Relaxed point defects in NaTaO2 (P63/mmc)

Each is one defect in a periodic cell, named by the atoms that it adds and removes. Nearby atoms may have rearranged, and its site needn't be the most stable one. Unless it was free, the lattice is the bulk crystal's, which may come from another functional.

One interstitial H atom (HNa24O48Ta24, charge -1), loosely relaxed in r2SCAN:
97
Lattice="8.8238 5.0944 0 0 10.1888 0 0 0 11.56" pbc="T T T"
Na 1.468 7.594 0.011
Na 7.308 7.667 0.014
Na 4.451 12.757 0.011
O 1.469 0.848 1.644
O 0 3.393 1.584
O 2.939 3.395 1.584
O 5.89 3.401 1.576
O 1.47 5.934 1.577
O 4.411 5.944 1.57
O 7.354 5.944 1.585
O 0 8.493 1.584
O 2.938 8.492 1.584
O 5.873 8.496 1.577
O 4.41 11.039 1.584
O 7.352 11.038 1.57
Ta 0.003 1.696 2.909
Ta 1.471 4.242 2.899
Ta 4.416 4.246 2.893
Ta 0.002 6.79 2.893
Ta 2.944 6.791 2.894
Ta 5.883 6.791 2.894
Ta 1.471 9.34 2.909
Ta 4.411 9.339 2.898
Ta 7.356 9.34 2.894
Ta 2.941 11.885 2.908
Ta 5.886 11.887 2.893
Ta 7.356 14.435 2.899
O 1.471 0.849 4.236
O 2.943 3.398 4.217
O 5.881 3.395 4.211
O 1.471 5.944 4.21
O 4.411 5.943 4.21
O 7.35 5.943 4.219
O 2.942 8.488 4.218
O 5.883 8.49 4.21
O 8.822 8.492 4.219
O 4.415 11.038 4.218
O 7.353 11.038 4.21
O 8.822 13.582 4.218
Na 0.013 0.007 5.819
Na 1.472 2.533 5.819
Na 4.402 2.541 5.794
Na 0.006 5.093 5.783
Na 2.937 5.093 5.783
Na 5.886 5.09 5.783
Na 4.415 7.645 5.782
Na 7.365 7.635 5.794
Na 1.471 7.653 5.794
Na 2.931 10.196 5.818
Na 5.882 10.184 5.781
Na 7.353 12.74 5.783
O 1.471 4.24 7.337
O 4.418 4.247 7.315
O 7.359 4.248 7.334
O 0.002 6.786 7.315
O 2.941 6.787 7.315
O 5.879 6.795 7.314
O 4.411 9.34 7.332
O 7.351 9.341 7.314
O 5.889 11.89 7.314
O 0.023 1.686 7.379
O 2.921 1.687 7.378
O 1.471 9.362 7.376
Ta 5.891 3.404 8.644
Ta 1.47 5.934 8.646
Ta 4.411 5.943 8.639
Ta 5.875 8.496 8.645
Ta 7.353 11.037 8.639
Ta 2.96 3.405 8.656
Ta 7.336 5.955 8.658
Ta 0.001 8.471 8.656
Ta 2.94 8.472 8.655
Ta 8.805 8.498 8.66
Ta 4.429 11.049 8.653
Ta 1.469 0.848 8.836
O 1.472 4.259 9.982
O 4.431 4.268 9.968
O 2.953 6.767 9.967
O 5.854 6.797 9.968
O 8.595 6.921 9.97
O 1.472 9.085 9.966
O 4.427 9.332 9.978
O 7.337 9.361 9.969
O 5.913 11.891 9.965
O 8.814 11.86 9.969
O 3.17 12.014 9.963
O 7.342 14.427 9.981
H 1.473 0.855 10.637
Na 2.95 5.081 11.537
Na 5.892 5.108 11.537
Na 4.396 7.642 11.537
Na 5.873 10.204 11.537
Na 8.815 10.175 11.538
Na 7.369 12.738 11.537
Na 1.466 2.569 11.553
Na 8.805 5.09 11.551
Na 2.954 10.173 11.552

One interstitial H atom (HNa24O48Ta24, atomic moments summing to 0.8 μB), loosely relaxed in r2SCAN:
97
Lattice="8.8238 5.0944 0 0 10.1888 0 0 0 11.56" pbc="T T T"
Na 1.474 2.567 0.004
Na 0.005 5.109 0
Na 2.944 5.113 -0.001
Na 5.877 5.11 0.007
Na 1.483 7.654 0.012
Na 4.401 7.667 0.009
Na 7.356 7.667 0.006
Na 2.955 10.202 0.011
Na 5.889 10.208 -0.001
Na 7.353 12.753 0.007
O 1.475 0.864 1.563
O 0.002 3.411 1.563
O 2.944 3.41 1.561
O 5.883 3.411 1.564
O 1.473 5.956 1.564
O 4.41 5.959 1.564
O 7.354 5.959 1.562
O 0.003 8.505 1.563
O 2.942 8.507 1.568
O 5.883 8.508 1.563
O 4.417 11.054 1.563
O 7.357 11.053 1.562
Ta 0.006 1.709 2.88
Ta 2.949 1.711 2.881
Ta 1.476 4.257 2.881
Ta 4.416 4.258 2.881
Ta 7.359 4.258 2.88
Ta 0.006 6.804 2.881
Ta 2.944 6.805 2.881
Ta 5.885 6.805 2.88
Ta 1.474 9.352 2.881
Ta 4.417 9.354 2.881
Ta 7.359 9.352 2.881
Ta 5.89 11.899 2.881
O 1.475 0.861 4.199
O 0.003 3.409 4.199
O 2.945 3.407 4.201
O 5.884 3.408 4.199
O 1.474 5.953 4.199
O 4.412 5.956 4.198
O 7.355 5.956 4.199
O 0.003 8.502 4.199
O 2.943 8.504 4.195
O 5.885 8.505 4.197
O 7.358 11.05 4.2
O 4.418 11.052 4.2
Na 1.481 7.65 5.749
Na 0.004 0.012 5.764
Na 1.473 2.562 5.756
Na 4.417 2.561 5.764
Na 0.004 5.104 5.762
Na 2.944 5.107 5.762
Na 5.878 5.105 5.755
Na 4.402 7.661 5.752
Na 7.355 7.661 5.754
Na 2.952 10.198 5.75
Na 5.887 10.203 5.762
Na 7.353 12.749 5.755
O 0.003 1.726 7.327
O 7.344 4.248 7.327
O 1.474 4.253 7.339
O 4.408 4.259 7.34
O 0.015 6.802 7.338
O 2.941 6.805 7.338
O 5.852 6.826 7.31
O 1.508 9.331 7.321
O 4.414 9.356 7.338
O 7.354 9.357 7.34
O 2.949 11.889 7.342
O 5.891 11.9 7.339
Ta 1.517 0.876 8.661
Ta 2.94 3.405 8.661
Ta 5.878 3.417 8.661
H 8.796 5.114 8.662
Ta 1.475 5.941 8.661
Ta 4.4 5.97 8.66
Ta 7.235 6.023 8.661
Ta 0.012 8.447 8.661
Ta 2.948 8.502 8.661
Ta 5.868 8.512 8.661
Ta 8.816 8.503 8.66
Ta 4.427 11.057 8.661
Ta 7.359 11.054 8.661
O 0.005 1.727 9.994
O 7.346 4.248 9.996
O 1.476 4.253 9.983
O 4.409 4.26 9.981
O 0.016 6.802 9.984
O 2.943 6.806 9.983
O 5.853 6.827 10.011
O 1.511 9.331 10.002
O 4.417 9.356 9.984
O 7.356 9.358 9.981
O 2.951 11.89 9.981
O 5.894 11.901 9.983
Na 0.006 0.018 11.558
Na 4.419 2.567 11.558
